Relaxed structures: amorphous SiO2/HfO2 with an oxide layer of 50% Th and 50% Ti

Each slab has the added oxide between SiO2 below and HfO2 above. Learned potentials melted, quenched and relaxed it. DFT then relaxed only its middle, for up to 12 steps.

A slab (Hf24O112Si24Th4Ti4), relaxed in r2SCAN:
168
Lattice="10.5 0 0 0 10.5 0 0 0 29" pbc="T T F"
O 7.008 1.477 5.103
O 7.602 4.289 5.136
O 7.91 9.407 5.188
O 3.692 1.853 5.303
O 3.615 4.779 5.403
O 8.846 6.849 5.361
O 2.352 7.379 5.479
O 5.194 10.15 5.507
O 0.074 8.82 5.711
Si 6.789 10.482 5.747
O 2.514 9.981 5.805
Si 7.038 2.917 5.872
Si 9.007 8.393 5.914
Si 7.943 5.652 6.008
Si 3.836 0.393 6.057
Si 3.943 3.288 6.057
Si 2.973 6.073 6.226
Si 1.629 8.667 6.199
O 6.534 6.389 6.32
O 5.534 3.272 6.413
O 8.116 2.613 7.038
O 1.665 5.462 6.977
O 4.109 6.675 7.232
O 2.869 3.189 7.287
O 8.678 5.124 7.372
O 6.96 10.434 7.368
O 8.649 8.45 7.512
O 0.127 3.354 7.591
O 3.984 0.674 7.662
Si 5.672 6.67 7.652
Si 1.584 4.051 7.755
O 1.655 8.47 7.825
Si 9.042 3.619 7.886
O 6.181 8.06 8.347
Si 7.398 9.168 8.288
O 5.913 5.393 8.62
O 5.892 2.292 9.019
Si 4.525 1.381 9.05
O 8.552 3.158 9.373
O 1.763 4.202 9.371
Si 1.339 8.581 9.387
O 0.072 9.584 9.6
O 3.341 2.182 9.804
O 7.799 9.569 9.776
O 4.885 0.161 10.027
Si 7.109 2.705 10.046
O 1.004 7.157 10.123
O 2.58 9.307 10.082
Si 5.962 5.417 10.259
Si 2.183 3.089 10.477
O 4.873 8.277 10.745
O 0.876 2.156 10.819
O 6.748 4.113 10.805
O 4.485 5.456 10.846
Si 3.968 9.601 10.809
Ti 9.297 9.586 10.833
O 6.841 6.628 10.983
O 7.225 1.647 11.236
Si 0.326 6.908 11.601
Si 6.041 7.837 11.745
O 9.809 8.168 11.804
O 9.579 0.548 11.904
O 2.626 3.704 11.898
O 10.015 5.567 11.906
Si 0.22 1.699 12.212
O 3.715 10.088 12.315
O 7.005 8.953 12.409
O 1.621 7.07 12.676
Th 3.746 5.289 12.888
O 5.17 7.228 13.015
Th 7.048 0.679 13.215
O 9.972 2.781 13.192
O 1.282 1.093 13.308
Th 8.393 4.806 13.347
O 5.996 4.72 13.53
O 5.022 1.818 13.998
O 7.458 2.753 14.104
Si 1.377 7.262 14.325
Th 3.333 0.179 14.362
O 7.755 6.797 14.495
O 10.351 6.984 14.611
O 5.44 9.733 14.599
O 8.805 0.361 14.744
Ti 5.785 3.296 14.75
Hf 6.082 7.837 14.743
O 2.353 6.075 14.873
Hf 0.064 1.67 15.018
O 1.982 8.642 14.958
O 4.048 4.228 15.063
O 8.74 4.766 15.637
O 1.596 0.595 15.803
O 0.43 3.392 15.937
O 4.836 6.914 15.949
Ti 3.58 5.543 16.195
Hf 9.022 6.937 16.212
O 7.155 8.613 16.407
O 6.125 3.153 16.569
Si 9.885 4.328 16.75
O 9.945 8.807 16.682
Hf 8.454 10.238 16.667
O 9.756 1.294 16.837
Hf 1.459 9.293 17.002
O 6.554 0.58 17.119
O 10.389 5.794 17.164
O 3.618 9.695 17.325
Si 5.752 1.98 17.619
O 3.169 4.824 17.745
O 4.141 1.905 17.791
Hf 5.533 8.966 17.824
O 7.899 6.67 17.923
O 1.877 7.677 18.042
O 9.224 3.536 18.061
O 1.295 0.165 18.556
O 8.847 0.017 18.71
Hf 10.271 1.662 18.718
O 4.867 7.373 18.685
O 6.572 2.27 19.041
Hf 3.308 0.396 19.156
O 1.234 2.916 19.154
O 5.309 10.451 19.208
Hf 2.964 3.697 19.435
O 7.069 8.776 19.422
Hf 3.09 7.296 19.517
O 6.385 5.193 19.567
Ti 7.334 6.759 19.574
Hf 7.869 3.891 19.668
Hf 7.215 0.331 19.779
O 3.746 2.046 20.236
O 8.878 2.038 20.217
O 3.428 5.468 20.247
O 8.81 5.605 20.188
O 3.381 9.125 20.202
O 2.399 0.291 21.823
O 7.649 0.273 21.822
O 2.4 3.784 21.816
O 7.649 3.774 21.817
O 2.399 7.293 21.82
O 7.649 7.277 21.82
O 4.928 0.282 22.016
O 10.178 0.284 22.018
O 4.928 3.781 22.012
O 10.178 3.781 22.018
O 4.928 7.285 22.014
O 10.176 7.286 22.02
Hf 3.813 2.032 22.301
Hf 9.064 2.031 22.304
Hf 3.816 5.533 22.298
Hf 9.066 5.53 22.303
Hf 3.812 9.034 22.305
Hf 9.062 9.033 22.307
Hf 1.149 0.286 23.41
Hf 6.398 0.277 23.407
Hf 1.154 3.784 23.405
Hf 6.401 3.776 23.402
Hf 1.151 7.287 23.407
Hf 6.399 7.277 23.405
O 0.003 2.036 23.834
O 2.447 2.04 23.778
O 5.252 2.03 23.829
O 7.693 2.025 23.775
O 0.009 5.536 23.829
O 2.449 5.537 23.77
O 5.256 5.53 23.826
O 7.698 5.521 23.775
O 0.002 9.038 23.836
O 2.444 9.038 23.78
O 5.251 9.03 23.833
O 7.693 9.022 23.781

A slab (Hf24O112Si24Th4Ti4), relaxed in r2SCAN:
168
Lattice="10.5 0 0 0 10.5 0 0 0 29" pbc="T T F"
O 0.666 5.363 5.091
O 9.705 2.914 5.173
O 4.953 0.424 5.531
O 2.442 7.147 5.46
O 10.183 0.298 5.6
O 7.594 1.298 5.611
O 0.193 8.203 5.697
O 2.316 9.972 5.698
Si 9.18 1.547 5.949
Si 10.303 4.247 5.906
O 4.221 5.457 5.939
Si 0.956 6.766 5.914
O 5.508 2.968 6.067
Si 6.073 1.426 6.214
O 6.653 5.391 6.204
O 4.506 8.368 6.159
Si 0.749 9.684 6.163
Si 3.874 9.891 6.234
O 9.153 5.271 6.365
Si 3.725 6.947 6.396
Si 5.353 4.503 6.584
O 0.578 3.699 7.228
Si 7.882 5.614 7.21
O 9.308 1.839 7.548
O 0.909 6.389 7.513
O 6.154 0.969 7.779
O 0.769 9.697 7.796
O 3.804 10.355 7.798
O 7.91 7.113 7.86
O 3.369 6.848 7.993
O 5.13 4.514 8.205
Si 10.492 2.656 8.323
O 7.689 4.542 8.431
Si 4.909 0.551 8.748
O 1.204 1.643 8.701
Si 2.011 6.292 8.699
Si 0.826 0.113 9.11
O 2.461 4.723 9.074
O 4.135 2.085 9.187
Si 6.235 4.604 9.445
Si 7.889 6.883 9.593
O 9.831 0.146 9.742
O 10.296 3.366 9.796
Si 3.421 3.501 9.779
O 6.313 6.302 9.823
O 1.326 7.153 9.824
O 5.352 10.238 10.046
O 8.398 8.294 10.223
O 1.837 10.134 10.261
O 6.948 3.655 10.543
O 4.612 4.433 10.495
O 8.578 5.895 10.788
O 2.324 2.986 10.907
Si 9.43 0.669 11.22
O 8.065 1.48 11.203
Si 0.698 3.045 11.154
Si 1.482 7.178 11.418
Si 5.241 0.263 11.607
O 0.136 1.62 11.728
O 5.539 1.829 11.706
Si 6.978 2.554 11.706
O 2.718 8.241 11.669
Si 9.084 8.361 11.743
O 2.296 5.852 11.826
Th 4.613 6.456 11.766
Si 2.363 9.862 11.771
O 0.058 7.656 11.945
O 3.711 0.153 12.041
O 9.227 9.89 12.171
O 0.513 3.997 12.445
Si 8.102 5.922 12.405
O 6.182 9.844 12.508
O 6.492 5.563 12.569
O 8.092 7.548 12.719
O 1.439 10.03 13.027
O 7.25 3.033 13.216
Ti 2.09 4.529 13.41
O 4.06 5.025 13.56
O 8.829 5.147 13.563
O 4.671 7.707 13.612
Ti 5.829 9.163 14.216
Hf 6.127 4.378 14.438
O 2.143 3.091 14.548
O 1.723 5.813 14.504
Th 9.44 3.086 14.747
O 10.237 0.914 15.016
Hf 3.675 6.535 15.109
O 4.669 10.08 15.108
O 7.314 9.031 15.232
Th 1.548 10.215 15.242
O 5.699 6.134 15.406
O 5.133 3.06 15.522
O 2.413 7.99 15.648
O 7.967 1.649 15.817
O 10.261 8.901 15.779
O 7.511 4.228 15.869
Hf 3.221 3.026 16.247
Hf 8.826 10.317 16.377
O 3.052 1.033 16.472
O 3.362 5.172 16.537
O 9.73 6.274 16.54
Th 7.673 6.893 16.536
O 10.357 3.386 16.614
Hf 0.824 7.338 16.815
Hf 6.779 2.64 17.174
Ti 4.628 10.489 17.15
O 6.23 0.725 17.36
O 4.644 8.75 17.544
O 8.26 8.861 17.739
O 10.009 0.616 17.859
O 2.127 3.181 17.94
O 1.203 8.921 17.899
O 4.611 3.269 18.231
Hf 10.268 2.644 18.408
O 8.236 2.767 18.403
O 1.453 6.098 18.478
Hf 3.3 5.115 18.594
O 7.119 6.636 18.562
O 4.036 0.415 18.92
O 4.156 6.684 19.221
Hf 0.699 10.03 19.428
O 1.328 1.439 19.501
Hf 3.2 2.177 19.463
Hf 7.901 8.117 19.628
Hf 4.261 8.622 19.552
O 9.539 6.774 19.83
O 10.161 4.137 19.866
Ti 0.395 5.77 20.021
O 2.687 4.106 20.214
O 6.121 9.028 20.15
O 2.445 9.235 20.211
O 9.485 9.406 20.179
O 0.773 2.622 21.824
O 4.276 2.62 21.82
O 7.774 2.624 21.819
O 0.781 7.873 21.806
O 4.276 7.871 21.817
O 7.775 7.873 21.81
O 0.781 5.147 22.009
O 4.278 5.147 22.009
O 7.778 5.151 22.007
O 0.779 10.402 22.003
O 4.28 10.398 22.016
O 7.777 10.401 22.01
Hf 2.529 4.032 22.303
Hf 6.028 4.034 22.298
Hf 9.527 4.035 22.304
Hf 2.527 9.284 22.295
Hf 6.029 9.285 22.3
Hf 9.528 9.288 22.289
Hf 0.777 1.367 23.404
Hf 4.279 1.37 23.405
Hf 7.778 1.372 23.403
Hf 0.781 6.624 23.392
Hf 4.279 6.618 23.4
Hf 7.779 6.623 23.395
O 2.524 0.222 23.823
O 6.031 0.222 23.831
O 9.53 0.224 23.82
O 2.528 2.664 23.779
O 6.026 2.664 23.774
O 9.521 2.668 23.781
O 2.53 5.474 23.825
O 6.029 5.472 23.823
O 9.53 5.479 23.823
O 2.523 7.916 23.77
O 6.031 7.913 23.772
O 9.529 7.919 23.76

A slab (Hf24O112Si24Th4Ti4), relaxed in r2SCAN:
168
Lattice="10.5 0 0 0 10.5 0 0 0 29" pbc="T T F"
O 9.567 7.525 5.022
O 6.724 8.22 5.001
O 1.742 6.793 5.478
O 4.538 7.1 5.522
Si 8.147 7.855 5.79
Si 5.357 8.448 5.939
Si 0.199 6.823 6
O 7.968 3.675 6.171
O 10.166 5.298 6.25
Si 3.17 6.574 6.25
O 4.016 9.436 6.281
O 6.979 1.038 6.463
O 5.403 3.307 6.451
O 3.407 5.007 6.502
O 7.877 6.436 6.635
O 8.493 9.266 6.572
Si 6.842 2.643 6.799
Si 8.683 5.002 6.856
O 6.141 8.973 7.296
Si 7.304 10.127 7.284
Si 4.506 4.257 7.418
O 0.11 7.643 7.402
O 3.148 7.397 7.655
Si 3.329 9.028 7.73
O 1.824 9.548 7.979
O 5.345 5.358 8.331
O 6.963 2.756 8.409
O 3.683 3.305 8.429
O 8.854 4.557 8.43
Si 0.592 8.653 8.566
O 7.638 0.006 8.81
O 4.172 9.455 9.046
O 10.077 9.801 9.05
O 9.391 1.949 9.056
Si 8.344 3.213 9.175
Si 9.025 0.42 9.513
O 1.219 3.668 9.563
Si 2.857 3.801 9.718
Si 4.994 5.684 9.87
O 5.359 7.222 9.933
O 3.429 5.282 10.096
O 0.781 8.001 10.098
Si 4.984 8.734 10.259
O 8.117 3.542 10.734
O 6.357 9.372 10.822
O 5.868 4.84 10.909
O 2.851 2.809 11.03
Si 1.179 2.925 11.047
O 8.542 0.281 11.064
O 8.842 8.264 11.26
O 0.511 1.494 11.36
Si 10.491 8.3 11.532
O 3.957 8.652 11.493
Si 7.766 9.443 11.605
Si 6.925 3.96 11.743
O 0.565 3.954 12.102
O 6.261 2.666 12.425
O 0.294 9.716 12.357
O 0.17 7.148 12.65
Si 0.052 0.786 12.776
O 7.49 4.917 12.977
Si 4.283 9.03 13.008
O 7.471 9.245 13.21
O 4.967 10.48 13.153
O 9.102 1.117 13.397
O 2.822 9.089 13.694
O 2.935 3.329 13.815
O 5.062 7.891 13.903
O 0.866 1.636 14.037
Hf 0.92 3.868 14.004
O 5.192 4.629 14.042
Th 5.139 1.91 14.132
Th 9.316 6.856 14.337
O 9.62 4.686 14.498
Si 6.742 4.841 14.451
O 1.877 5.494 14.748
Si 7.573 9.683 14.795
Ti 3.593 4.634 14.919
O 7.08 0.718 15.052
O 6.96 6.264 15.194
O 9.054 9.165 15.208
Si 2.862 9.707 15.165
O 3.407 0.758 15.257
O 7.053 3.512 15.345
Th 8.955 2.092 15.413
O 1.353 9.843 15.623
Ti 5.283 7.557 15.687
O 6.64 8.867 15.893
O 0.543 3.253 16.041
O 3.873 6.261 15.983
O 0.309 7.175 16.003
O 3.838 8.852 16.13
Hf 1.701 1.493 16.218
O 3.699 3.397 16.217
Ti 1.968 6.535 16.4
O 10.416 0.925 16.794
Th 10.45 9.153 17.419
O 8.748 2.615 17.735
O 1.735 5.279 17.734
O 5.314 7.704 17.768
O 2.142 7.841 17.756
O 8.605 7.766 17.769
O 8.437 10.383 17.849
O 2.29 0.039 17.862
O 5.49 2.494 17.956
O 1.949 2.63 18.009
O 5.443 4.998 18
O 8.88 5.044 17.988
O 5.246 10.191 18.061
Hf 0.064 3.789 18.17
Hf 7.006 8.976 18.208
Hf 3.823 3.651 18.268
Hf 7.12 3.779 18.347
Ti 3.705 9.091 18.324
Hf 8.864 1.122 19.401
Hf 5.34 6.419 19.442
Hf 8.859 6.506 19.387
O 0.121 7.555 19.415
Hf 5.415 1.122 19.491
Hf 1.854 1.155 19.506
Hf 1.834 6.526 19.49
O 0.04 2.357 19.578
O 3.686 2.26 19.747
O 7.039 7.56 19.706
O 3.647 7.657 19.663
O 7.189 2.313 19.757
O 3.553 5.061 19.818
O 0.116 10.348 19.761
O 0.236 5.03 19.855
O 7.123 5.04 19.925
O 3.58 10.22 19.932
O 7.08 10.251 19.929
O 1.861 0.917 21.57
O 5.372 0.918 21.567
O 8.866 0.924 21.567
O 1.869 6.167 21.562
O 5.364 6.169 21.564
O 8.864 6.172 21.561
O 1.866 3.637 21.758
O 5.365 3.639 21.754
O 8.865 3.644 21.762
O 1.864 8.889 21.759
O 5.365 8.891 21.763
O 8.864 8.894 21.758
Hf 0.117 4.756 22.044
Hf 3.615 4.755 22.045
Hf 7.114 4.758 22.044
Hf 3.614 10.004 22.05
Hf 0.114 10.009 22.051
Hf 7.115 10.01 22.051
Hf 5.366 2.172 23.149
Hf 1.864 7.417 23.148
Hf 8.864 7.422 23.146
Hf 1.865 2.17 23.152
Hf 8.865 2.171 23.153
Hf 5.364 7.418 23.151
O 0.112 0.876 23.527
O 3.617 0.875 23.519
O 7.119 0.877 23.527
O 0.117 6.125 23.516
O 3.615 6.123 23.52
O 7.114 6.126 23.519
O 0.116 3.319 23.576
O 3.616 3.317 23.575
O 7.113 3.32 23.573
O 0.113 8.567 23.575
O 3.611 8.565 23.578
O 7.115 8.568 23.576

A slab (Hf24O112Si24Th4Ti4), relaxed in r2SCAN:
168
Lattice="10.5 0 0 0 10.5 0 0 0 30" pbc="T T F"
O 8.241 4.316 5.492
O 5.349 4.508 5.625
O 0.232 5.026 5.612
O 10.277 2.437 6.014
O 2.716 5.594 6.025
O 0.695 7.567 6.082
Si 9.689 3.949 6.198
Si 6.854 4.629 6.307
O 0.072 10.287 6.26
Si 1.188 6.043 6.429
O 2.595 9.152 6.441
O 8.18 1.117 6.454
Si 3.985 4.705 6.551
O 5.634 1.477 6.674
Si 0.996 9.025 6.749
Si 9.772 1.103 6.812
O 3.477 3.138 6.789
O 6.851 6.189 6.817
O 5.046 8.304 7.253
Si 7.044 1.832 7.369
Si 4.295 1.884 7.486
O 6.988 3.467 7.458
Si 3.743 9.258 7.59
O 3.729 0.395 7.804
O 9.613 4.097 7.825
O 4.532 5.652 7.801
Si 5.669 6.847 7.756
O 0.929 5.877 8.04
O 0.747 9.041 8.359
O 9.845 1.242 8.464
O 7.288 1.22 8.865
O 4.702 2.615 8.871
Si 10.188 5.199 8.863
O 3.22 8.6 8.983
O 8.946 6.193 9.148
O 6.398 7.083 9.181
Si 8.703 1.07 9.604
Si 1.739 8.63 9.628
O 2.963 4.434 10.033
Si 7.687 6.637 10.075
Si 3.805 3.013 10.192
O 0.417 4.812 10.257
O 1.662 7.12 10.282
O 2.898 1.685 10.438
O 8.848 10.218 10.47
O 8.778 2.3 10.63
Si 1.852 5.505 10.654
O 1.551 9.867 10.674
O 7.494 5.338 11.025
O 7.926 7.904 11.034
Si 1.921 0.802 11.388
O 4.769 3.13 11.483
O 0.688 1.859 11.58
Si 8.336 9.302 11.706
Si 9.691 2.358 11.952
O 2.163 5.55 12.255
O 9.462 3.912 12.411
Si 8.059 4.763 12.429
O 7.136 10.031 12.548
O 4.778 5.53 12.565
O 2.53 0.406 12.839
Si 5.22 3.966 12.777
O 9.52 8.976 12.774
O 6.837 3.817 12.973
O 3.349 7.833 13.018
Si 3.396 6.224 13.086
O 9.297 1.453 13.218
O 8.302 5.92 13.506
Si 6.758 10.296 14.119
O 4.719 3.397 14.217
Th 3.075 9.466 14.432
O 5.251 9.794 14.412
Ti 9.684 8.848 14.559
O 3.336 5.855 14.665
O 6.926 1.26 14.781
O 10.091 7.06 14.873
O 0.478 10.046 14.91
O 7.834 9.288 14.966
Th 10.21 1.871 15.183
O 8.594 3.628 15.227
Ti 8.724 5.416 15.251
Th 6.196 3.104 15.77
O 7.17 5.848 16.023
O 1.635 2.76 16.124
O 2.228 7.9 16.055
Ti 3.606 6.411 16.35
O 4.788 7.867 16.543
Hf 0.555 6.998 16.655
O 9.775 5.409 16.907
Th 7.027 7.957 16.893
O 9.36 1.543 17.038
O 4.651 5.04 16.979
O 1.95 5.324 16.99
O 9.634 8.466 16.993
O 4.949 1.641 17.094
Si 1.83 3.736 17.355
O 6.239 9.507 18.345
O 3.043 3.366 18.493
O 0.598 3.52 18.471
O 3.269 6.916 18.738
O 0.492 6.98 18.727
O 0.604 10.429 18.733
Ti 4.522 1.755 18.785
O 5.648 3.425 18.81
O 5.8 6.858 18.758
O 8.398 6.947 18.773
O 8.518 3.446 18.859
O 8.575 10.378 18.917
O 3.565 10.454 18.865
Hf 9.695 1.582 18.983
Hf 9.677 5.178 19.006
Hf 4.616 5.169 19.055
Hf 4.528 8.594 19.067
Hf 9.851 8.779 19.086
O 5.935 1.394 20.03
Hf 1.978 10.474 20.235
Hf 7.097 3.325 20.28
Hf 1.861 3.389 20.328
Hf 1.882 6.918 20.287
Hf 7.107 10.248 20.262
O 0.711 1.741 20.444
O 0.706 5.149 20.423
Hf 7.114 6.877 20.363
O 0.802 8.681 20.534
O 6.001 5.128 20.573
O 5.885 8.613 20.644
O 8.413 1.657 20.735
O 3.257 1.788 20.67
O 3.259 5.097 20.671
O 8.498 5.185 20.732
O 3.259 8.633 20.718
O 8.511 8.599 20.744
O 2.104 3.406 22.401
O 7.353 3.4 22.402
O 2.103 6.901 22.401
O 7.352 6.903 22.401
O 2.102 10.4 22.4
O 7.352 10.402 22.402
O 4.631 3.401 22.599
O 9.883 3.401 22.597
O 4.631 6.903 22.596
O 9.881 6.897 22.598
O 4.632 10.402 22.598
O 9.879 10.4 22.598
Hf 3.52 1.651 22.882
Hf 8.768 1.651 22.884
Hf 8.768 5.149 22.885
Hf 3.517 5.152 22.884
Hf 8.767 8.648 22.884
Hf 3.517 8.652 22.883
Hf 0.856 3.4 23.988
Hf 6.105 3.401 23.988
Hf 0.855 6.898 23.988
Hf 6.104 6.901 23.987
Hf 0.854 10.399 23.985
Hf 6.106 10.401 23.989
O 2.152 1.652 24.353
O 4.96 1.65 24.413
O 7.402 1.654 24.359
O 10.21 1.651 24.411
O 10.208 5.149 24.414
O 2.151 5.154 24.36
O 4.958 5.152 24.412
O 7.399 5.152 24.356
O 10.211 8.649 24.408
O 2.152 8.651 24.358
O 4.96 8.653 24.41
O 7.403 8.651 24.36

A slab (Hf24O112Si24Th4Ti4), relaxed in r2SCAN:
168
Lattice="10.5 0 0 0 10.5 0 0 0 29" pbc="T T F"
O 6.974 1.133 5.032
O 4.211 0.313 5.213
O 9.504 0.503 5.222
O 8.792 3.213 5.222
O 1.548 0.157 5.256
Si 8.408 1.641 5.621
O 10.424 8.464 5.75
Si 5.689 0.572 5.883
Si 2.854 0.858 5.928
O 9.564 5.928 5.87
Si 0.152 10.073 5.915
O 3.076 2.492 6.003
O 7.142 5.053 6.149
Si 8.686 4.574 6.167
O 6.045 9.573 6.377
Si 9.586 7.378 6.647
O 8.088 7.968 6.746
O 4.683 4.481 6.765
O 5.433 1.809 6.919
Si 4.251 2.934 7.065
Si 5.97 5.375 7.212
O 8.391 1.663 7.255
O 5.741 6.997 7.291
Si 6.633 8.383 7.29
O 2.651 0.529 7.538
O 0.504 2.255 7.593
O 0.215 10.229 7.551
O 9.149 4.119 7.661
Si 9.465 2.589 8.057
Si 1.196 0.878 8.172
O 10.138 7.206 8.18
O 3.826 2.789 8.604
O 6.43 4.784 8.648
O 6.766 9.087 8.732
O 9.064 2.145 9.585
Si 0.38 7.513 9.59
O 1.918 8.206 9.684
O 1.203 1.051 9.759
O 4.359 9.373 9.83
Si 5.952 9.638 10.006
O 6.8 0.524 10.138
Si 3.71 3.291 10.142
O 4.513 6.855 10.05
Ti 5.763 5.559 10.202
O 0.501 6.005 10.249
O 2.501 4.371 10.255
O 9.683 8.224 10.395
Si 3.4 8.046 10.559
Si 8.139 1.317 10.662
O 5.003 3.992 10.845
O 3.269 2.014 11.031
Si 1.746 5.494 11.126
Si 1.736 1.563 11.185
O 9.202 0.322 11.476
O 6.982 5.875 11.479
O 6.302 8.849 11.474
O 2.585 6.785 11.583
O 7.462 2.298 11.699
O 0.828 2.65 11.986
O 1.523 0.251 12.121
O 3.74 8.716 12.108
Th 8.488 7.752 12.162
Si 10.377 10.471 12.539
O 9.206 4.149 12.603
O 1.236 5.034 12.62
O 0.005 8.88 12.709
Si 5.207 8.916 12.763
Si 0.195 3.8 12.986
Th 7.023 3.888 13.014
O 5.386 10.369 13.399
O 5.634 7.67 13.744
O 3.449 1.585 13.849
O 9.629 6.597 13.77
O 10.468 0.801 13.907
Th 1.455 7.484 13.869
O 8.106 9.077 13.88
Ti 1.911 0.68 14.251
Si 4.948 1.119 14.35
O 5.397 5.007 14.3
O 5.993 2.345 14.363
O 3.34 6.713 14.503
O 0.222 3.667 14.634
Si 4.897 6.509 14.692
O 2.38 9.553 14.724
O 7.831 4.476 15.295
Hf 9.431 5.726 15.555
O 0.029 8.955 15.589
Ti 8.737 9.127 15.55
O 4.812 0.496 15.842
O 0.9 6.348 15.791
O 1.598 1.278 15.988
O 8.222 0.166 16.338
Ti 0.64 2.834 16.322
O 5.298 6.425 16.258
O 8.464 7.31 16.306
Hf 6.096 4.298 16.362
O 4.771 2.851 17.048
O 1.636 3.992 17.037
Th 1.615 9.611 17.149
Si 4.866 1.232 17.293
O 9.8 5.38 17.636
O 9.889 2.719 17.692
Hf 1.545 6.085 17.709
O 2.842 7.734 17.749
O 7.218 3.112 17.759
O 10.272 0.148 18.018
O 3.493 0.644 18.032
Hf 8.302 1.303 17.973
O 3.433 5.325 17.997
O 6.616 5.488 18.008
O 6.183 0.649 18.08
O 6.638 8.096 18.154
Hf 4.867 6.822 18.4
Hf 8.33 6.881 18.393
O 10.474 7.847 18.381
Hf 9.956 4.093 19.343
O 1.307 5.051 19.523
O 8.246 0.04 19.558
Hf 6.68 4.041 19.564
Hf 3.314 4.061 19.587
Hf 10.014 9.433 19.585
Hf 6.403 9.555 19.617
O 1.588 9.711 19.635
O 8.426 5.319 19.768
O 4.993 5.321 19.861
Hf 3.081 0.498 20.013
O 1.997 2.379 20.005
O 4.931 2.821 20.019
O 8.484 2.756 20.017
O 4.994 7.999 20.041
O 8.469 8.053 20.055
O 4.939 0.143 20.318
O 3.241 3.99 21.699
O 6.752 3.988 21.702
O 10.248 3.99 21.702
O 3.244 9.237 21.694
O 6.752 9.237 21.696
O 10.247 9.238 21.695
O 3.243 1.461 21.894
O 6.748 1.46 21.891
O 10.245 1.461 21.897
O 3.247 6.71 21.895
O 6.745 6.708 21.891
O 10.244 6.709 21.895
Hf 1.494 2.577 22.186
Hf 4.995 2.574 22.178
Hf 8.497 2.578 22.184
Hf 1.494 7.824 22.177
Hf 4.996 7.824 22.179
Hf 8.495 7.826 22.177
Hf 3.244 5.238 23.286
Hf 6.745 5.24 23.285
Hf 10.244 5.239 23.288
Hf 3.244 10.485 23.281
Hf 6.747 10.489 23.281
Hf 10.245 10.486 23.282
O 4.992 3.943 23.65
O 4.996 9.192 23.65
O 1.494 1.132 23.712
O 4.996 1.133 23.704
O 8.495 1.135 23.711
O 1.497 3.942 23.662
O 8.5 3.944 23.66
O 1.494 6.385 23.709
O 4.997 6.386 23.712
O 8.491 6.387 23.709
O 1.498 9.189 23.651
O 8.498 9.192 23.652
